Relaxed structures from a DFT study of Si on Mo's site in free-standing monolayer 2H-MoTe2

They can include metastable forms and reference structures, such as a clean host or a free molecule. Learned potentials proposed many of the starting structures, and made any amorphous part.

A slab (Mo35SiTe72, net moment 4 μB), relaxed in r2SCAN+rVV10:
108
Lattice="21.2375 0 0 -10.6187 18.3922 0 0 0 20" pbc="T T F"
Te 6.97 14.225 8.081
Te 5.186 17.316 8.081
Te 14.166 2.047 8.212
Te 10.626 2.057 8.223
Te 8.869 5.12 8.232
Te 12.41 5.12 8.234
Te 15.952 5.131 8.23
Te -1.751 5.198 8.181
Te -3.529 8.192 8.239
Te 3.548 8.17 8.23
Te 7.094 8.174 8.223
Te 10.639 8.188 8.234
Te 14.175 8.184 8.222
Te -5.288 11.239 8.239
Te -1.765 11.242 8.228
Te 1.756 11.229 8.217
Te 5.293 11.208 8.211
Te 8.855 11.244 8.212
Te 12.419 11.249 8.23
Te -6.992 14.277 8.181
Te -0.016 14.298 8.217
Te 3.491 14.277 8.201
Te 8.668 17.266 8.179
Te -1.769 17.379 8.23
Te 1.735 17.372 8.211
Te -0.051 2.093 8.345
Te 3.576 2.064 8.266
Te 7.097 2.056 8.256
Te 17.735 2.067 8.252
Te 1.794 5.114 8.254
Te 5.329 5.119 8.257
Te 0.018 8.179 8.258
Te -3.526 14.318 8.257
Te 10.658 14.326 8.252
Te -8.832 17.301 8.345
Te -5.293 17.389 8.254
Mo 8.66 15.178 9.914
Mo 6.857 18.303 9.914
Mo 7.108 0.002 10.046
Mo 10.614 0.015 10.02
Mo 8.877 3.082 10.034
Mo 12.402 3.061 10.015
Mo 15.921 3.081 10.005
Mo 7.108 6.147 10.034
Mo 10.636 6.141 10.025
Mo -3.503 6.151 10.034
Mo 3.556 6.155 10.047
Mo 14.183 6.151 10.024
Mo -5.306 9.198 10.03
Mo -1.761 9.215 10.035
Mo 1.794 9.209 10.031
Mo 5.32 9.184 10.02
Mo 8.852 9.21 10.015
Mo 12.419 9.207 10.024
Mo 3.526 12.242 10.003
Mo 10.629 12.247 10.005
Mo -7.043 12.283 10.034
Mo -3.519 12.26 10.035
Mo 0.001 12.262 10.023
Mo 7.054 12.272 9.988
Mo -1.746 15.341 10.031
Mo 1.747 15.325 10.003
Mo 5.29 15.315 9.957
Mo 3.536 18.365 9.988
Mo 3.64 0.036 10.091
Mo 1.852 3.134 10.091
Mo 5.34 3.083 10.061
Mo -1.786 3.294 10.059
Mo 0.008 6.13 10.054
Mo -8.659 15.199 10.059
Mo -5.305 15.334 10.054
Si 0.953 0.551 10.187
Te 8.953 17.43 11.336
Te 17.714 1.984 11.733
Te 10.575 14.349 11.733
Te 14.175 2.024 11.794
Te 7.124 2.057 11.838
Te 10.645 2.052 11.823
Te 5.343 5.141 11.838
Te 8.878 5.126 11.829
Te 12.412 5.111 11.809
Te 15.945 5.106 11.813
Te -3.536 8.195 11.827
Te 0.021 8.2 11.823
Te 3.56 8.197 11.836
Te 7.1 8.192 11.823
Te 10.632 8.194 11.809
Te 14.169 8.18 11.831
Te -5.289 11.232 11.826
Te -1.755 11.248 11.835
Te 5.31 11.241 11.797
Te 1.775 11.251 11.822
Te 8.84 11.264 11.794
Te 12.395 11.256 11.813
Te -3.507 14.31 11.824
Te 0.012 14.304 11.822
Te 3.532 14.3 11.774
Te 7.014 14.296 11.82
Te 5.269 17.319 11.819
Te -1.74 17.377 11.836
Te 1.771 17.37 11.797
Te 3.605 2.082 11.9
Te -0.041 2.221 11.913
Te -1.774 5.218 11.919
Te 1.806 5.162 11.873
Te -6.987 14.247 11.919
Te -8.715 17.246 11.913
Te -5.246 17.375 11.873

A slab (Mo35SiTe72, charge +1, net moment 1 μB), relaxed in r2SCAN+rVV10:
108
Lattice="21.2375 0 0 -10.6187 18.3922 0 0 0 20" pbc="T T F"
Te 7.018 14.264 8.146
Te 5.236 17.334 8.148
Te 14.158 2.035 8.213
Te 17.691 2.042 8.218
Te -0.039 2.131 8.248
Te 3.606 2.083 8.18
Te 7.114 2.056 8.212
Te 10.632 2.05 8.202
Te 1.805 5.129 8.194
Te 5.34 5.131 8.212
Te 8.872 5.119 8.203
Te 12.404 5.113 8.21
Te 15.938 5.117 8.212
Te -1.767 5.166 8.163
Te -3.536 8.184 8.209
Te 0.013 8.172 8.225
Te 3.553 8.182 8.199
Te 7.094 8.179 8.201
Te 10.632 8.18 8.21
Te 14.167 8.175 8.199
Te -5.299 11.235 8.209
Te -1.767 11.241 8.201
Te 1.764 11.237 8.201
Te 5.301 11.225 8.201
Te 8.845 11.239 8.21
Te 12.403 11.237 8.211
Te -7.03 14.276 8.166
Te -3.537 14.317 8.226
Te -0.006 14.301 8.202
Te 3.522 14.295 8.216
Te 10.619 14.291 8.213
Te -8.795 17.289 8.248
Te -5.277 17.39 8.195
Te -1.758 17.376 8.2
Te 1.75 17.367 8.2
Te 8.762 17.324 8.347
Mo 7.107 0.002 10.006
Mo 10.617 0.009 10.003
Mo 3.65 0.064 10.015
Si 1.025 0.594 10.037
Mo 1.882 3.131 10.015
Mo 5.344 3.084 10.008
Mo 8.877 3.08 10.004
Mo 12.395 3.064 10.003
Mo 15.927 3.072 10.003
Mo -1.831 3.211 10.012
Mo -3.513 6.141 10.006
Mo 0.012 6.103 10.008
Mo 7.11 6.145 10.004
Mo 10.634 6.136 10.003
Mo 14.173 6.144 10.004
Mo 3.559 6.154 10.005
Mo -1.768 9.206 10.004
Mo 1.792 9.201 10.003
Mo 5.321 9.189 10.002
Mo 8.853 9.199 10.002
Mo 12.41 9.196 10.004
Mo 15.927 9.194 10.004
Mo 3.534 12.242 10
Mo -7.058 12.275 10.006
Mo -3.531 12.257 10.005
Mo -0.002 12.259 10.003
Mo 7.055 12.265 9.999
Mo 10.625 12.251 10.003
Mo -8.76 15.2 10.012
Mo 8.75 15.165 9.992
Mo -5.33 15.349 10.008
Mo -1.757 15.342 10.004
Mo 1.75 15.33 10.001
Mo 5.316 15.329 9.996
Mo 3.525 18.362 10.001
Mo 6.892 18.369 9.99
Te 8.816 17.352 11.575
Te 10.633 2.05 11.805
Te 14.158 2.033 11.792
Te 17.689 2.03 11.787
Te 3.613 2.087 11.847
Te 7.119 2.056 11.8
Te -0.034 2.158 11.803
Te 1.809 5.139 11.824
Te 5.342 5.135 11.799
Te 8.872 5.12 11.804
Te 12.403 5.112 11.797
Te 15.937 5.115 11.797
Te -3.537 8.186 11.801
Te 0.014 8.176 11.785
Te 3.555 8.186 11.808
Te 7.094 8.181 11.804
Te 10.631 8.18 11.796
Te 14.167 8.176 11.809
Te -5.298 11.234 11.801
Te -1.765 11.242 11.807
Te 1.767 11.239 11.803
Te 5.303 11.228 11.8
Te 8.842 11.239 11.792
Te 12.401 11.237 11.797
Te -3.533 14.315 11.786
Te -0.003 14.301 11.803
Te 3.526 14.296 11.781
Te 7.022 14.27 11.844
Te 10.609 14.294 11.792
Te -8.769 17.281 11.802
Te 5.248 17.334 11.844
Te -5.267 17.389 11.824
Te -1.754 17.375 11.809
Te 1.752 17.366 11.803
Te -1.77 5.173 11.854
Te -7.027 14.271 11.852

A slab (Mo35SiTe72, charge +1, net moment 3 μB), relaxed in r2SCAN+rVV10:
108
Lattice="21.2375 0 0 -10.6187 18.3922 0 0 0 20" pbc="T T F"
Te 3.55 2.05 8.2
Te 7.089 2.04 8.211
Te 10.621 2.048 8.198
Te 14.153 2.04 8.212
Te 17.691 2.05 8.202
Te 5.311 5.12 8.211
Te 8.851 5.11 8.21
Te 12.391 5.11 8.211
Te 15.931 5.119 8.212
Te -1.779 5.164 8.152
Te 1.783 5.164 8.151
Te -3.543 8.186 8.207
Te 0.002 8.178 8.229
Te 3.548 8.186 8.206
Te 7.084 8.174 8.198
Te 10.621 8.175 8.21
Te 14.158 8.174 8.199
Te -5.301 11.23 8.206
Te -1.764 11.243 8.202
Te 1.768 11.243 8.201
Te 5.305 11.23 8.205
Te 8.843 11.236 8.211
Te 12.399 11.236 8.211
Te -7.036 14.269 8.15
Te -3.535 14.304 8.228
Te 0.002 14.301 8.201
Te 3.539 14.304 8.228
Te 7.04 14.269 8.151
Te 10.621 14.295 8.2
Te -5.255 17.354 8.15
Te -1.755 17.371 8.205
Te 1.759 17.371 8.205
Te 5.259 17.354 8.151
Te 0.002 2.124 8.286
Te -8.776 17.331 8.282
Te 8.78 17.331 8.284
Si 0.001 0.001 9.993
Mo 3.715 0.005 9.996
Mo 10.62 0.014 10.004
Mo 17.525 0.004 9.998
Mo 5.318 3.072 10
Mo 8.86 3.06 10.003
Mo 12.381 3.06 10.004
Mo 15.923 3.071 10.002
Mo -1.858 3.215 9.998
Mo 1.862 3.215 9.998
Mo -3.516 6.144 10.003
Mo 0.002 6.096 10.002
Mo 3.52 6.143 10.002
Mo 7.08 6.142 10.003
Mo 10.621 6.132 10.004
Mo 14.162 6.142 10.004
Mo -1.78 9.209 10.005
Mo 1.784 9.209 10.005
Mo 5.323 9.19 10.004
Mo 8.842 9.192 10.003
Mo 12.4 9.193 10.004
Mo 15.919 9.191 10.005
Mo -3.533 12.245 10.004
Mo 3.538 12.245 10.004
Mo -7.056 12.275 10.002
Mo 0.002 12.262 10.005
Mo 7.06 12.275 10.001
Mo 10.622 12.255 10
Mo -8.763 15.176 9.996
Mo 8.767 15.175 9.997
Mo -5.339 15.346 10
Mo -1.751 15.332 10.004
Mo 1.755 15.332 10.004
Mo 5.343 15.346 10
Mo -3.538 18.368 10.001
Mo 3.542 18.368 10.002
Te 0.002 2.124 11.709
Te -8.78 17.333 11.705
Te 8.782 17.332 11.707
Te 3.548 2.048 11.795
Te 7.087 2.04 11.791
Te 10.62 2.048 11.809
Te 14.154 2.039 11.793
Te 17.693 2.048 11.796
Te 5.31 5.118 11.793
Te 8.851 5.11 11.797
Te 12.391 5.11 11.798
Te 15.931 5.118 11.794
Te -1.778 5.16 11.85
Te 1.783 5.16 11.849
Te -3.544 8.184 11.802
Te 0.002 8.175 11.779
Te 3.548 8.184 11.801
Te 7.084 8.173 11.809
Te 10.621 8.176 11.797
Te 14.157 8.174 11.81
Te -5.303 11.231 11.802
Te -1.764 11.243 11.808
Te 1.769 11.243 11.808
Te 5.307 11.231 11.801
Te 8.844 11.238 11.791
Te 12.398 11.238 11.793
Te -7.039 14.273 11.848
Te -3.538 14.306 11.777
Te 0.002 14.302 11.808
Te 3.542 14.306 11.777
Te 7.043 14.271 11.848
Te 10.621 14.299 11.795
Te -5.259 17.355 11.848
Te -1.757 17.372 11.801
Te 1.76 17.372 11.801
Te 5.262 17.355 11.849

A slab (Mo35SiTe72, charge +1, net moment 3 μB), relaxed in r2SCAN+rVV10:
108
Lattice="21.2375 0 0 -10.6187 18.3922 0 0 0 20" pbc="T T F"
Te 14.159 2.038 8.212
Te 17.689 2.043 8.218
Te -0.038 2.137 8.232
Te 3.613 2.086 8.169
Te 7.118 2.059 8.21
Te 10.634 2.053 8.201
Te 1.808 5.131 8.189
Te 5.342 5.135 8.209
Te 8.874 5.123 8.201
Te 12.404 5.116 8.209
Te 15.938 5.12 8.21
Te -1.768 5.168 8.159
Te -3.535 8.186 8.206
Te 0.014 8.173 8.223
Te 3.554 8.184 8.197
Te 7.095 8.182 8.2
Te 10.633 8.184 8.209
Te 14.168 8.179 8.197
Te -5.297 11.237 8.206
Te -1.765 11.243 8.199
Te 1.766 11.238 8.2
Te 5.301 11.226 8.201
Te 8.844 11.242 8.211
Te 12.403 11.241 8.209
Te -7.027 14.277 8.159
Te -3.534 14.318 8.223
Te -0.003 14.302 8.201
Te 3.525 14.297 8.219
Te 7.018 14.266 8.15
Te 10.613 14.298 8.216
Te -8.785 17.291 8.229
Te 5.246 17.337 8.151
Te -5.271 17.392 8.19
Te -1.754 17.378 8.198
Te 1.755 17.37 8.202
Te 8.781 17.331 8.372
Mo 7.11 0.005 10.003
Mo 10.619 0.013 10.002
Mo 3.653 0.069 10.005
Si 1.035 0.597 10.012
Mo 1.886 3.128 10.005
Mo 5.345 3.086 10.004
Mo 8.88 3.084 10.002
Mo 12.396 3.067 10.002
Mo 15.924 3.076 10.003
Mo -1.829 3.207 10.005
Mo -3.513 6.143 10.003
Mo 0.012 6.102 10.003
Mo 7.111 6.148 10.002
Mo 10.635 6.14 10.002
Mo 14.173 6.148 10.003
Mo 3.56 6.155 10.002
Mo -5.309 9.196 10.002
Mo -1.767 9.207 10.002
Mo 1.792 9.201 10.002
Mo 5.321 9.19 10.001
Mo 8.854 9.201 10.001
Mo 12.411 9.2 10.002
Mo 3.535 12.242 10.001
Mo -7.056 12.278 10.002
Mo -3.529 12.258 10.002
Mo -0.001 12.261 10.002
Mo 7.052 12.266 10.001
Mo 10.626 12.252 10.001
Mo -8.755 15.206 10.003
Mo 8.741 15.174 9.999
Mo -1.754 15.344 10.002
Mo 1.751 15.332 10.001
Mo 5.318 15.332 10
Mo -5.329 15.353 10.003
Mo 3.531 18.366 10.002
Mo 6.894 18.376 10
Te 8.793 17.337 11.613
Te 14.158 2.038 11.792
Te 17.688 2.04 11.788
Te -0.035 2.146 11.786
Te 3.615 2.087 11.841
Te 7.12 2.059 11.796
Te 10.634 2.053 11.804
Te 1.809 5.134 11.817
Te 5.343 5.136 11.796
Te 8.874 5.123 11.803
Te 12.404 5.116 11.795
Te 15.937 5.121 11.796
Te -1.769 5.17 11.848
Te -3.535 8.187 11.798
Te 0.015 8.174 11.782
Te 3.555 8.185 11.806
Te 7.095 8.183 11.803
Te 10.633 8.184 11.795
Te 14.168 8.18 11.807
Te -5.297 11.237 11.798
Te -1.764 11.243 11.805
Te 1.766 11.239 11.803
Te 5.302 11.227 11.801
Te 8.844 11.242 11.791
Te 12.403 11.242 11.795
Te -7.027 14.275 11.847
Te -3.533 14.318 11.782
Te -0.003 14.302 11.803
Te 3.526 14.297 11.783
Te 7.019 14.268 11.849
Te 10.611 14.298 11.785
Te -8.779 17.288 11.786
Te 5.248 17.336 11.85
Te -5.268 17.391 11.818
Te -1.753 17.378 11.807
Te 1.755 17.369 11.802

A slab (Mo35SiTe72, charge +2, net moment 2 μB), relaxed in HSE06:
108
Lattice="21.0747 0 0 -10.5374 18.2512 0 0 0 20" pbc="T T F"
Te 6.953 14.146 8.122
Te 5.19 17.2 8.122
Te 7.057 2.038 8.213
Te 10.538 2.035 8.2
Te 14.03 2.014 8.222
Te -0.042 2.149 8.232
Te 3.584 2.069 8.164
Te 17.523 2.06 8.204
Te -1.767 5.133 8.162
Te 1.791 5.095 8.189
Te 5.293 5.092 8.213
Te 8.795 5.078 8.205
Te 12.295 5.072 8.213
Te 15.798 5.09 8.213
Te -3.517 8.124 8.208
Te 0.008 8.106 8.229
Te 3.52 8.12 8.202
Te 7.031 8.109 8.2
Te 10.54 8.112 8.213
Te 14.051 8.112 8.197
Te -5.26 11.143 8.208
Te 5.252 11.13 8.204
Te 8.759 11.143 8.222
Te 12.307 11.136 8.213
Te -1.755 11.154 8.206
Te 1.747 11.15 8.202
Te 10.545 14.145 8.204
Te -6.975 14.154 8.162
Te -3.513 14.205 8.229
Te -0.007 14.189 8.202
Te 3.507 14.192 8.246
Te -8.697 17.14 8.231
Te -1.745 17.24 8.202
Te 1.727 17.235 8.204
Te -5.23 17.255 8.189
Te 8.8 17.248 8.639
Mo 7.05 -0.002 10
Mo 10.53 0.014 10
Mo 17.254 0.034 10
Mo 3.633 0.076 10
Si 1.049 0.606 10
Mo 12.282 3.036 10
Mo 1.882 3.108 10
Mo 5.295 3.057 10
Mo 8.802 3.054 10
Mo 15.782 3.059 10
Mo 19.232 3.185 10
Mo 0.004 6.044 10
Mo -3.494 6.097 10
Mo 3.524 6.107 10
Mo 7.046 6.096 10
Mo 10.541 6.086 10
Mo 14.051 6.102 10
Mo -1.761 9.131 10
Mo 1.772 9.131 10
Mo 5.277 9.112 10
Mo 8.77 9.119 10
Mo 12.31 9.117 10
Mo 15.796 9.12 10
Mo 3.506 12.133 10
Mo 10.541 12.138 10
Mo -7.004 12.176 10
Mo -3.51 12.16 10
Mo -0.002 12.166 10
Mo 6.978 12.187 10
Mo 8.657 14.925 10
Mo 12.374 15.063 10
Mo -5.301 15.232 10
Mo -1.744 15.221 10
Mo 1.724 15.221 10
Mo 5.324 15.241 10
Mo 3.506 18.201 10
Te 8.8 17.248 11.361
Te 7.057 2.038 11.787
Te 10.538 2.035 11.801
Te 14.03 2.014 11.778
Te -0.042 2.148 11.768
Te 3.584 2.069 11.837
Te 17.523 2.06 11.796
Te -1.767 5.133 11.838
Te 1.791 5.094 11.811
Te 5.293 5.092 11.787
Te 8.795 5.078 11.796
Te 12.295 5.072 11.788
Te 15.798 5.09 11.788
Te -3.517 8.124 11.792
Te 0.008 8.106 11.772
Te 3.52 8.12 11.799
Te 7.031 8.109 11.801
Te 10.54 8.112 11.788
Te 14.051 8.112 11.803
Te -5.26 11.143 11.792
Te 5.252 11.13 11.796
Te 8.759 11.144 11.778
Te 12.307 11.137 11.788
Te -1.755 11.154 11.795
Te 1.747 11.15 11.798
Te 10.545 14.145 11.796
Te -6.976 14.155 11.838
Te -3.513 14.205 11.772
Te -0.007 14.189 11.798
Te 3.507 14.192 11.754
Te -8.698 17.14 11.768
Te -1.745 17.24 11.799
Te 1.728 17.235 11.796
Te -5.23 17.255 11.811
Te 6.953 14.146 11.878
Te 5.19 17.2 11.878

A slab (Mo35SiTe72, charge +2, net moment 4 μB), relaxed in HSE06:
108
Lattice="21.0747 0 0 -10.5374 18.2512 0 0 0 20" pbc="T T F"
Te -6.964 14.128 8.085
Te 6.964 14.129 8.086
Te 10.537 14.158 8.111
Te -8.588 17.157 8.081
Te -5.18 17.221 8.096
Te 5.18 17.221 8.096
Te 8.588 17.157 8.08
Te 7.036 2.035 8.191
Te 10.537 2.036 8.173
Te 14.039 2.035 8.191
Te 3.513 2.084 8.2
Te 17.562 2.084 8.2
Te -1.743 5.088 8.198
Te 1.743 5.088 8.197
Te 5.259 5.091 8.22
Te 8.779 5.076 8.194
Te 12.295 5.076 8.194
Te 15.816 5.091 8.221
Te -3.511 8.105 8.212
Te 3.511 8.105 8.212
Te 7.023 8.104 8.18
Te 10.538 8.107 8.187
Te 14.052 8.104 8.18
Te -5.255 11.125 8.183
Te -1.748 11.137 8.187
Te 1.748 11.138 8.187
Te 5.256 11.125 8.183
Te 8.765 11.131 8.167
Te 12.309 11.131 8.167
Te -3.5 14.18 8.189
Te 0 14.179 8.175
Te 3.5 14.18 8.189
Te -1.734 17.236 8.172
Te 1.734 17.236 8.172
Te 0 8.084 8.263
Te 0 1.95 8.603
Si 10.537 17.799 9.667
Mo 3.699 0.019 9.917
Mo 17.375 0.019 9.917
Mo 10.538 12.156 9.934
Mo -8.695 15.071 9.886
Mo 8.696 15.071 9.886
Mo -5.303 15.225 9.937
Mo 5.303 15.225 9.937
Mo 10.537 0.013 9.969
Mo 5.286 3.048 9.992
Mo 8.794 3.038 9.976
Mo 12.281 3.037 9.976
Mo 15.789 3.048 9.992
Mo -3.475 6.09 10.017
Mo 3.476 6.09 10.017
Mo 7.028 6.1 9.99
Mo 10.537 6.086 9.98
Mo 14.047 6.1 9.99
Mo -1.775 9.137 10.005
Mo 1.775 9.136 10.005
Mo 5.285 9.113 9.987
Mo 8.77 9.123 9.971
Mo 12.305 9.123 9.971
Mo 15.79 9.113 9.987
Mo -3.508 12.148 9.972
Mo 3.508 12.148 9.973
Mo -7.01 12.182 9.954
Mo 0 12.161 9.982
Mo 7.011 12.182 9.954
Mo -1.742 15.213 9.965
Mo 1.742 15.212 9.965
Mo -3.505 18.225 9.961
Mo 3.505 18.225 9.961
Mo 1.887 3.208 10.092
Mo 19.187 3.208 10.092
Mo 0 6.019 10.052
Te -8.75 17.281 11.538
Te 8.751 17.281 11.538
Te 8.782 11.163 11.739
Te 12.293 11.163 11.739
Te -3.525 14.201 11.727
Te 3.525 14.201 11.727
Te 10.537 14.204 11.687
Te 3.577 2.002 11.8
Te 7.051 2.013 11.761
Te 10.537 2.027 11.775
Te 14.024 2.013 11.761
Te 17.498 2.003 11.8
Te 5.282 5.08 11.779
Te 8.788 5.069 11.771
Te 12.287 5.069 11.771
Te 15.792 5.08 11.779
Te -3.53 8.135 11.796
Te 0 8.129 11.78
Te 3.531 8.135 11.795
Te 7.039 8.118 11.787
Te 10.538 8.119 11.762
Te 14.036 8.118 11.787
Te -5.276 11.156 11.76
Te -1.758 11.169 11.786
Te 1.758 11.169 11.786
Te 5.276 11.156 11.761
Te -7.015 14.189 11.768
Te 0 14.196 11.766
Te 7.015 14.19 11.768
Te -5.226 17.214 11.778
Te -1.745 17.234 11.759
Te 1.744 17.234 11.759
Te 5.226 17.214 11.778
Te 0 2.315 11.859
Te -1.784 5.157 11.92
Te 1.784 5.157 11.92

A slab (Mo35SiTe72, charge +2), relaxed in HSE06:
108
Lattice="21.0747 0 0 -10.5374 18.2512 0 0 0 20" pbc="T T F"
Te 6.957 14.148 8.122
Te 5.194 17.202 8.123
Te 7.059 2.039 8.214
Te 10.541 2.036 8.2
Te 14.033 2.016 8.225
Te -0.04 2.15 8.232
Te 3.587 2.071 8.166
Te 17.524 2.062 8.203
Te -1.766 5.135 8.164
Te 1.792 5.096 8.189
Te 5.295 5.094 8.214
Te 8.796 5.079 8.206
Te 12.297 5.074 8.213
Te 15.8 5.093 8.213
Te -3.514 8.127 8.208
Te 0.011 8.108 8.229
Te 3.523 8.122 8.203
Te 7.034 8.11 8.199
Te 10.542 8.113 8.213
Te 14.053 8.114 8.199
Te -5.256 11.145 8.208
Te 5.255 11.132 8.204
Te 8.762 11.145 8.224
Te 12.31 11.137 8.213
Te -1.752 11.156 8.207
Te 1.75 11.152 8.202
Te 10.547 14.144 8.202
Te -6.973 14.155 8.164
Te -3.51 14.206 8.229
Te -0.004 14.191 8.202
Te 3.511 14.194 8.248
Te -8.696 17.141 8.234
Te -1.742 17.241 8.204
Te 1.731 17.236 8.204
Te -5.227 17.255 8.189
Te 8.804 17.251 8.64
Mo 7.052 0 10.001
Mo 10.535 0.017 10.001
Mo 17.257 0.041 10
Mo 3.637 0.074 10.001
Si 1.052 0.609 9.999
Mo 12.284 3.038 10.001
Mo 1.883 3.113 10.001
Mo 5.298 3.059 10.001
Mo 8.805 3.054 10.001
Mo 15.788 3.062 10.001
Mo 19.231 3.184 10.001
Mo 0.006 6.047 10.001
Mo -3.494 6.101 10.001
Mo 3.525 6.108 10.001
Mo 7.047 6.098 10.001
Mo 10.543 6.087 10.001
Mo 14.052 6.102 10.001
Mo -1.759 9.133 10.001
Mo 1.775 9.133 10.001
Mo 5.282 9.115 10.001
Mo 8.773 9.119 10.001
Mo 12.311 9.118 10.001
Mo 15.8 9.122 10.001
Mo 3.51 12.134 10.001
Mo 10.545 12.142 10
Mo -7.001 12.175 10.001
Mo -3.508 12.162 10.001
Mo 0.002 12.169 10.001
Mo 6.98 12.19 10
Mo 8.663 14.924 10
Mo 12.373 15.06 10
Mo -5.298 15.233 10.001
Mo -1.741 15.221 10.001
Mo 1.726 15.224 10.001
Mo 5.331 15.245 10
Mo 3.509 18.201 10.001
Te 8.803 17.25 11.361
Te 7.059 2.039 11.788
Te 10.541 2.036 11.802
Te 14.033 2.015 11.777
Te -0.04 2.149 11.768
Te 3.586 2.071 11.836
Te 17.524 2.061 11.799
Te -1.765 5.135 11.837
Te 1.792 5.097 11.813
Te 5.295 5.094 11.788
Te 8.796 5.079 11.796
Te 12.297 5.074 11.789
Te 15.8 5.092 11.789
Te -3.514 8.127 11.793
Te 0.011 8.108 11.772
Te 3.523 8.122 11.798
Te 7.034 8.111 11.802
Te 10.542 8.113 11.789
Te 14.053 8.114 11.803
Te -5.256 11.145 11.793
Te 5.255 11.132 11.798
Te 8.762 11.145 11.777
Te 12.31 11.137 11.788
Te -1.751 11.156 11.795
Te 1.75 11.152 11.799
Te 10.547 14.145 11.798
Te -6.973 14.155 11.837
Te -3.51 14.206 11.773
Te -0.004 14.191 11.799
Te 3.511 14.195 11.753
Te -8.698 17.142 11.766
Te -1.741 17.241 11.798
Te 1.731 17.236 11.798
Te -5.227 17.255 11.813
Te 6.958 14.149 11.878
Te 5.195 17.202 11.877

A slab (Mo35SiTe72, charge +1, net moment 3 μB), relaxed in HSE06:
108
Lattice="21.0747 0 0 -10.5374 18.2512 0 0 0 20" pbc="T T F"
Te 7.057 2.038 8.218
Te 10.545 2.034 8.207
Te 14.042 2.019 8.22
Te 17.544 2.024 8.227
Te -0.037 2.13 8.237
Te 3.579 2.066 8.178
Te -1.762 5.129 8.16
Te 1.789 5.094 8.194
Te 5.293 5.093 8.218
Te 8.799 5.08 8.21
Te 12.303 5.074 8.216
Te 15.809 5.082 8.215
Te -3.514 8.122 8.212
Te 0.008 8.107 8.231
Te 3.521 8.121 8.205
Te 7.035 8.115 8.206
Te 10.545 8.118 8.216
Te 14.054 8.114 8.204
Te -5.26 11.147 8.213
Te 1.746 11.149 8.207
Te 5.252 11.135 8.208
Te -1.757 11.153 8.207
Te 8.769 11.152 8.22
Te 12.306 11.151 8.215
Te -6.976 14.161 8.16
Te -3.512 14.205 8.231
Te -0.009 14.189 8.207
Te 3.493 14.184 8.229
Te 6.955 14.151 8.154
Te 10.525 14.182 8.227
Te -8.71 17.154 8.236
Te -1.744 17.24 8.205
Te 1.732 17.233 8.208
Te 5.195 17.199 8.154
Te -5.231 17.253 8.195
Te 8.71 17.196 8.391
Mo 10.532 0.01 10.002
Mo 3.631 0.065 10.004
Si 1.014 0.586 10.007
Mo 12.292 3.039 10.002
Mo 1.871 3.112 10.004
Mo 5.299 3.059 10.003
Mo 8.805 3.055 10.002
Mo 15.793 3.056 10.001
Mo -1.821 3.193 10.003
Mo 0.004 6.05 10.003
Mo -3.492 6.095 10.002
Mo 3.524 6.109 10.003
Mo 7.048 6.098 10.002
Mo 10.548 6.09 10.002
Mo 14.059 6.098 10.002
Mo -1.76 9.133 10.002
Mo 1.773 9.129 10.002
Mo 5.275 9.116 10.002
Mo 8.778 9.126 10.002
Mo 12.311 9.127 10.002
Mo 15.801 9.123 10.002
Mo 3.5 12.143 10.001
Mo 10.543 12.149 10.001
Mo -7.005 12.18 10.002
Mo -3.508 12.161 10.002
Mo -0.007 12.164 10.002
Mo 6.987 12.17 10.001
Mo 8.659 15.045 9.999
Mo -8.681 15.078 10.003
Mo -5.295 15.23 10.003
Mo -1.745 15.222 10.002
Mo 1.729 15.211 10.001
Mo 5.276 15.213 10
Mo -3.485 18.249 10.003
Mo 3.495 18.217 10.001
Mo 6.821 18.228 9.999
Te 8.716 17.199 11.601
Te 7.058 2.038 11.788
Te 10.546 2.034 11.797
Te 14.042 2.018 11.782
Te 17.544 2.022 11.775
Te -0.037 2.134 11.773
Te 3.58 2.067 11.83
Te -1.763 5.13 11.845
Te 1.789 5.096 11.812
Te 5.293 5.094 11.788
Te 8.799 5.08 11.795
Te 12.303 5.074 11.788
Te 15.809 5.081 11.789
Te -3.514 8.122 11.792
Te 0.009 8.107 11.773
Te 3.522 8.122 11.8
Te 7.035 8.116 11.797
Te 10.545 8.118 11.787
Te 14.053 8.114 11.8
Te -5.26 11.147 11.792
Te 1.746 11.15 11.796
Te 5.253 11.136 11.795
Te -1.756 11.153 11.797
Te 8.769 11.152 11.782
Te 12.305 11.151 11.789
Te -6.976 14.16 11.846
Te -3.512 14.205 11.774
Te -0.008 14.189 11.796
Te 3.494 14.185 11.773
Te 6.956 14.152 11.846
Te 10.523 14.182 11.775
Te -8.708 17.152 11.773
Te -1.743 17.24 11.8
Te 1.733 17.233 11.795
Te 5.197 17.199 11.846
Te -5.23 17.253 11.812
